Relaxed crystal structures

NdRu2Ge2 (I4/mmm), relaxed in r2SCAN:
{"group": "I4/mmm", "cell": {"a": 4.275, "c": 10.004}, "sites": [["Nd", "2a", 0, 0, 0], ["Ru", "4d", 0, 0.5, 0.25], ["Ge", "4e", 0, 0, 0.3659]]}

Ru3AlGe2 (Cmmm), relaxed in r2SCAN:
{"group": "Cmmm", "cell": {"a": 12.723, "b": 4.213, "c": 2.998}, "sites": [["Al", "2a", 0, 0, 0], ["Ge", "4g", 0.338, 0, 0], ["Ru", "2c", 0.5, 0, 0.5], ["Ru", "4h", 0.1702, 0, 0.5]]}

Ru3ZnGe2 (Cmmm), relaxed in r2SCAN:
{"group": "Cmmm", "cell": {"a": 12.684, "b": 4.249, "c": 2.998}, "sites": [["Zn", "2a", 0, 0, 0], ["Ge", "4g", 0.3382, 0, 0], ["Ru", "2c", 0.5, 0, 0.5], ["Ru", "4h", 0.1736, 0, 0.5]]}

Ru4AlGe3 (Pmmm), relaxed in r2SCAN:
{"group": "Pmmm", "cell": {"a": 8.511, "b": 4.216, "c": 3.001}, "sites": [["Al", "1a", 0, 0, 0], ["Ru", "1g", 0, 0.5, 0.5], ["Ge", "2k", 0.2431, 0.5, 0], ["Ru", "2j", 0.2532, 0, 0.5], ["Ge", "1b", 0.5, 0, 0], ["Ru", "1h", 0.5, 0.5, 0.5]]}

Nd3Ru4Ge13 (Pm-3n), relaxed in r2SCAN:
{"group": "Pm-3n", "cell": {"a": 9.094}, "sites": [["Nd", "6d", 0.25, 0.5, 0], ["Ru", "8e", 0.25, 0.25, 0.25], ["Ge", "2a", 0, 0, 0], ["Ge", "24k", 0, 0.2926, 0.1461]]}

Ru7RhGe12 (P21212), relaxed in r2SCAN:
{"group": "P2_12_12", "cell": {"a": 5.759, "b": 11.446, "c": 9.253}, "sites": [["Ru", "4c", 0.9925, 0.2443, 0.9358], ["Ru", "4c", 0.494, 0.2461, 0.5627], ["Ru", "2a", 0, 0, 0.3241], ["Ru", "2b", 0, 0.5, 0.8243], ["Rh", "2a", 0, 0, 0.7978], ["Ru", "2b", 0, 0.5, 0.2941], ["Ge", "4c", 0.2059, 0.4237, 0.034], ["Ge", "4c", 0.7216, 0.4252, 0.4734], ["Ge", "4c", 0.843, 0.3229, 0.1831], ["Ge", "4c", 0.3406, 0.3261, 0.3186], ["Ge", "4c", 0.1538, 0.1342, 0.1483], ["Ge", "4c", 0.6553, 0.1379, 0.3469]]}

Ru7RhGe12 (P-4), relaxed in r2SCAN:
{"group": "P-4", "cell": {"a": 5.744, "c": 9.292}, "sites": [["Rh", "1a", 0, 0, 0], ["Ru", "1b", 0, 0, 0.5], ["Ru", "2f", 0.5, 0.5, 0.2503], ["Ru", "2g", 0, 0.5, 0.1252], ["Ru", "2g", 0, 0.5, 0.6248], ["Ge", "4h", 0.8284, 0.1761, 0.2531], ["Ge", "4h", 0.3505, 0.2172, 0.0854], ["Ge", "4h", 0.348, 0.7813, 0.5847]]}
